Relaxed structures from a DFT study of CCCCC adsorbed on Ru(0001)

They can include metastable forms and reference structures, such as a clean host or a free molecule. Learned potentials proposed many of the starting structures, and made any amorphous part.

A slab (C5Ru64), relaxed in rev-vdW-DF2 with the first 32 atoms held:
69
Lattice="10.8425 0 0 -5.4212 9.3898 0 0 0 22.5" pbc="T T F"
Ru 0 1.565 6
Ru 2.711 1.565 6
Ru 5.421 1.565 6
Ru 8.132 1.565 6
Ru -1.355 3.912 6
Ru 1.355 3.912 6
Ru 4.066 3.912 6
Ru 6.777 3.912 6
Ru -2.711 6.26 6
Ru 0 6.26 6
Ru 2.711 6.26 6
Ru 5.421 6.26 6
Ru -4.066 8.607 6
Ru -1.355 8.607 6
Ru 1.355 8.607 6
Ru 4.066 8.607 6
Ru 1.355 0.783 8.138
Ru 4.066 0.783 8.138
Ru 6.777 0.783 8.138
Ru 9.487 0.783 8.138
Ru 0 3.13 8.138
Ru 2.711 3.13 8.138
Ru 5.421 3.13 8.138
Ru 8.132 3.13 8.138
Ru -1.355 5.477 8.138
Ru 1.355 5.477 8.138
Ru 4.066 5.477 8.138
Ru 6.777 5.477 8.138
Ru -2.711 7.825 8.138
Ru 0 7.825 8.138
Ru 2.711 7.825 8.138
Ru 5.421 7.825 8.138
Ru 5.428 1.539 10.244
Ru 5.428 6.269 10.242
Ru 0.007 1.561 10.27
Ru 2.725 1.554 10.278
Ru 8.131 1.557 10.279
Ru -1.345 3.913 10.265
Ru 1.356 3.915 10.267
Ru 4.067 3.916 10.265
Ru 6.785 3.916 10.266
Ru 0.009 6.245 10.274
Ru -2.706 6.26 10.271
Ru 2.716 6.254 10.268
Ru -4.064 8.606 10.268
Ru -1.344 8.609 10.277
Ru 1.353 8.609 10.278
Ru 4.078 8.605 10.269
Ru 1.367 0.781 12.336
Ru 9.481 0.78 12.336
Ru -0.001 3.117 12.328
Ru 2.656 3.145 12.322
Ru 5.422 3.152 12.349
Ru 8.196 3.15 12.321
Ru -1.36 5.473 12.323
Ru 1.368 5.473 12.329
Ru -2.674 7.849 12.332
Ru 0.003 7.773 12.333
Ru 2.682 7.845 12.328
Ru 4.007 0.733 12.416
Ru 6.842 0.737 12.41
Ru 4.035 5.466 12.377
Ru 6.814 5.469 12.377
Ru 5.424 7.888 12.429
C 5.429 1.435 13.688
C 5.428 6.434 13.766
C 5.414 5.181 14.219
C 5.427 2.575 14.453
C 5.421 3.867 14.493

A slab (C5Ru64), relaxed in rev-vdW-DF2 with the first 32 atoms held:
69
Lattice="10.8425 0 0 -5.4212 9.3898 0 0 0 22.5" pbc="T T F"
Ru 0 1.565 6
Ru 2.711 1.565 6
Ru 5.421 1.565 6
Ru 8.132 1.565 6
Ru -1.355 3.912 6
Ru 1.355 3.912 6
Ru 4.066 3.912 6
Ru 6.777 3.912 6
Ru -2.711 6.26 6
Ru 0 6.26 6
Ru 2.711 6.26 6
Ru 5.421 6.26 6
Ru -4.066 8.607 6
Ru -1.355 8.607 6
Ru 1.355 8.607 6
Ru 4.066 8.607 6
Ru 1.355 0.783 8.138
Ru 4.066 0.783 8.138
Ru 6.777 0.783 8.138
Ru 9.487 0.783 8.138
Ru 0 3.13 8.138
Ru 2.711 3.13 8.138
Ru 5.421 3.13 8.138
Ru 8.132 3.13 8.138
Ru -1.355 5.477 8.138
Ru 1.355 5.477 8.138
Ru 4.066 5.477 8.138
Ru 6.777 5.477 8.138
Ru -2.711 7.825 8.138
Ru 0 7.825 8.138
Ru 2.711 7.825 8.138
Ru 5.421 7.825 8.138
Ru -2.707 6.228 10.243
Ru 0.003 6.228 10.24
Ru 0.012 1.558 10.286
Ru 2.707 1.574 10.276
Ru 5.438 1.574 10.274
Ru 8.131 1.561 10.284
Ru -1.349 3.906 10.271
Ru 1.366 3.904 10.269
Ru 4.075 3.921 10.275
Ru 6.779 3.903 10.27
Ru 2.719 6.282 10.289
Ru 5.42 6.281 10.285
Ru -4.07 8.61 10.255
Ru -1.35 8.6 10.252
Ru 1.374 8.608 10.253
Ru 4.071 8.596 10.309
Ru 9.492 0.832 12.337
Ru 0.009 3.133 12.332
Ru 8.133 3.137 12.332
Ru 2.72 3.16 12.328
Ru 5.426 3.153 12.329
Ru 1.355 5.443 12.322
Ru 6.78 5.444 12.319
Ru -1.354 5.46 12.309
Ru 4.066 5.528 12.341
Ru -2.686 7.771 12.314
Ru -0.022 7.773 12.31
Ru 4.071 0.837 12.362
Ru 1.36 0.869 12.41
Ru 6.781 0.87 12.403
Ru 2.713 7.821 12.48
Ru 5.424 7.824 12.476
C -3.995 8.654 13.732
C 1.276 8.661 13.725
C -1.361 8.87 14.011
C -2.718 8.818 14.192
C -0.004 8.812 14.188

A slab (C5Ru64), relaxed in rev-vdW-DF2 with the first 32 atoms held:
69
Lattice="10.8425 0 0 -5.4212 9.3898 0 0 0 22.5" pbc="T T F"
Ru 0 1.565 6
Ru 2.711 1.565 6
Ru 5.421 1.565 6
Ru 8.132 1.565 6
Ru -1.355 3.912 6
Ru 1.355 3.912 6
Ru 4.066 3.912 6
Ru 6.777 3.912 6
Ru -2.711 6.26 6
Ru 0 6.26 6
Ru 2.711 6.26 6
Ru 5.421 6.26 6
Ru -4.066 8.607 6
Ru -1.355 8.607 6
Ru 1.355 8.607 6
Ru 4.066 8.607 6
Ru 1.355 0.783 8.138
Ru 4.066 0.783 8.138
Ru 6.777 0.783 8.138
Ru 9.487 0.783 8.138
Ru 0 3.13 8.138
Ru 2.711 3.13 8.138
Ru 5.421 3.13 8.138
Ru 8.132 3.13 8.138
Ru -1.355 5.477 8.138
Ru 1.355 5.477 8.138
Ru 4.066 5.477 8.138
Ru 6.777 5.477 8.138
Ru -2.711 7.825 8.138
Ru 0 7.825 8.138
Ru 2.711 7.825 8.138
Ru 5.421 7.825 8.138
Ru -1.326 3.926 10.241
Ru -2.68 6.272 10.243
Ru -0.015 1.547 10.289
Ru 5.422 1.545 10.274
Ru 8.141 1.548 10.254
Ru 2.708 1.553 10.275
Ru 1.368 3.907 10.269
Ru 4.056 3.911 10.275
Ru 6.786 3.912 10.252
Ru 0.009 6.257 10.271
Ru 2.723 6.252 10.286
Ru 5.417 6.262 10.255
Ru -4.085 8.598 10.285
Ru -1.346 8.61 10.27
Ru 1.359 8.61 10.284
Ru 4.079 8.608 10.309
Ru 1.312 0.757 12.341
Ru 4.049 0.766 12.329
Ru 0.029 3.147 12.322
Ru 2.69 3.107 12.328
Ru 8.166 3.175 12.311
Ru -1.34 5.484 12.309
Ru 1.358 5.468 12.332
Ru 6.836 5.483 12.314
Ru -2.68 7.838 12.319
Ru -0.005 7.82 12.332
Ru 2.671 7.795 12.337
Ru 6.703 0.734 12.403
Ru 5.376 3.098 12.361
Ru 3.993 5.43 12.411
Ru 9.492 0.782 12.48
Ru 5.423 7.823 12.476
C 8.046 1.605 13.723
C 5.418 6.174 13.73
C 6.546 3.783 14.01
C 7.271 2.634 14.187
C 5.911 4.983 14.189

A slab (C5Ru64), relaxed in rev-vdW-DF2 with the first 32 atoms held:
69
Lattice="10.8425 0 0 -5.4212 9.3898 0 0 0 22.5" pbc="T T F"
Ru 0 1.565 6
Ru 2.711 1.565 6
Ru 5.421 1.565 6
Ru 8.132 1.565 6
Ru -1.355 3.912 6
Ru 1.355 3.912 6
Ru 4.066 3.912 6
Ru 6.777 3.912 6
Ru -2.711 6.26 6
Ru 0 6.26 6
Ru 2.711 6.26 6
Ru 5.421 6.26 6
Ru -4.066 8.607 6
Ru -1.355 8.607 6
Ru 1.355 8.607 6
Ru 4.066 8.607 6
Ru 1.355 0.783 8.138
Ru 4.066 0.783 8.138
Ru 6.777 0.783 8.138
Ru 9.487 0.783 8.138
Ru 0 3.13 8.138
Ru 2.711 3.13 8.138
Ru 5.421 3.13 8.138
Ru 8.132 3.13 8.138
Ru -1.355 5.477 8.138
Ru 1.355 5.477 8.138
Ru 4.066 5.477 8.138
Ru 6.777 5.477 8.138
Ru -2.711 7.825 8.138
Ru 0 7.825 8.138
Ru 2.711 7.825 8.138
Ru 5.421 7.825 8.138
Ru 8.161 1.578 10.24
Ru 6.806 3.925 10.243
Ru 0.013 1.56 10.269
Ru 2.7 1.564 10.275
Ru 5.431 1.564 10.252
Ru -1.347 3.91 10.271
Ru 1.368 3.905 10.286
Ru 4.062 3.915 10.254
Ru -2.701 6.262 10.27
Ru 0.003 6.262 10.284
Ru 2.723 6.261 10.309
Ru 5.402 6.251 10.285
Ru -4.069 8.595 10.275
Ru -1.355 8.588 10.274
Ru 1.364 8.591 10.253
Ru 4.051 8.589 10.29
Ru 1.334 0.759 12.328
Ru 6.81 0.828 12.311
Ru 9.516 0.8 12.322
Ru 0.002 3.12 12.332
Ru 5.48 3.135 12.314
Ru 8.147 3.137 12.31
Ru 1.315 5.448 12.337
Ru -1.361 5.473 12.332
Ru 6.807 5.491 12.319
Ru -2.728 7.809 12.329
Ru 5.377 7.799 12.341
Ru 4.021 0.751 12.362
Ru 2.638 3.082 12.41
Ru -0.074 7.777 12.403
Ru 4.068 5.476 12.476
Ru 2.715 7.825 12.481
C 4.062 3.827 13.731
C 1.268 8.649 13.724
C 5.189 1.437 14.011
C 5.918 0.291 14.187
C 4.556 2.638 14.191

A slab (C5Ru64), relaxed in rev-vdW-DF2 with the first 32 atoms held:
69
Lattice="10.8425 0 0 -5.4212 9.3898 0 0 0 22.5" pbc="T T F"
Ru 0 1.565 6
Ru 2.711 1.565 6
Ru 5.421 1.565 6
Ru 8.132 1.565 6
Ru -1.355 3.912 6
Ru 1.355 3.912 6
Ru 4.066 3.912 6
Ru 6.777 3.912 6
Ru -2.711 6.26 6
Ru 0 6.26 6
Ru 2.711 6.26 6
Ru 5.421 6.26 6
Ru -4.066 8.607 6
Ru -1.355 8.607 6
Ru 1.355 8.607 6
Ru 4.066 8.607 6
Ru 1.355 0.783 8.138
Ru 4.066 0.783 8.138
Ru 6.777 0.783 8.138
Ru 9.487 0.783 8.138
Ru 0 3.13 8.138
Ru 2.711 3.13 8.138
Ru 5.421 3.13 8.138
Ru 8.132 3.13 8.138
Ru -1.355 5.477 8.138
Ru 1.355 5.477 8.138
Ru 4.066 5.477 8.138
Ru 6.777 5.477 8.138
Ru -2.711 7.825 8.138
Ru 0 7.825 8.138
Ru 2.711 7.825 8.138
Ru 5.421 7.825 8.138
Ru 2.74 1.577 10.243
Ru -1.326 8.621 10.24
Ru -0.004 1.567 10.255
Ru 5.43 1.563 10.271
Ru 8.144 1.557 10.286
Ru -1.343 3.913 10.309
Ru 1.336 3.903 10.285
Ru 4.075 3.915 10.27
Ru 6.78 3.915 10.284
Ru -2.702 6.243 10.253
Ru -0.015 6.242 10.29
Ru 2.707 6.248 10.275
Ru 5.422 6.24 10.274
Ru -4.056 8.607 10.252
Ru 1.368 8.602 10.269
Ru 4.056 8.606 10.275
Ru 1.415 0.788 12.314
Ru 4.081 0.79 12.31
Ru 6.779 0.773 12.332
Ru 2.741 3.143 12.319
Ru 5.416 3.125 12.332
Ru 8.091 3.1 12.337
Ru 1.312 5.452 12.342
Ru 4.048 5.461 12.329
Ru 0.029 7.842 12.322
Ru 2.689 7.802 12.328
Ru -2.677 7.87 12.31
Ru 9.415 0.735 12.41
Ru 6.703 5.429 12.402
Ru 5.376 7.793 12.362
Ru 0.002 3.128 12.476
Ru -1.351 5.477 12.481
C -0.004 1.481 13.732
C -2.798 6.301 13.724
C -4.3 8.479 14.012
C 0.489 0.291 14.19
C -3.57 7.334 14.185
